Relaxed crystal structures

Mg2V2O7 (C2/c), relaxed in r2SCAN:
{"group": "C2/c", "cell": {"a": 7.51, "b": 8.291, "c": 10.124, "beta": 111.64}, "sites": [["Mg", "8f", 0.1764, 0.0742, 0.4792], ["V", "8f", 0.2413, 0.2609, 0.7926], ["O", "4e", 0, 0.6781, 0.25], ["O", "8f", 0.1112, 0.094, 0.1042], ["O", "8f", 0.2203, 0.2638, 0.3628], ["O", "8f", 0.2221, 0.4105, 0.1177]]}
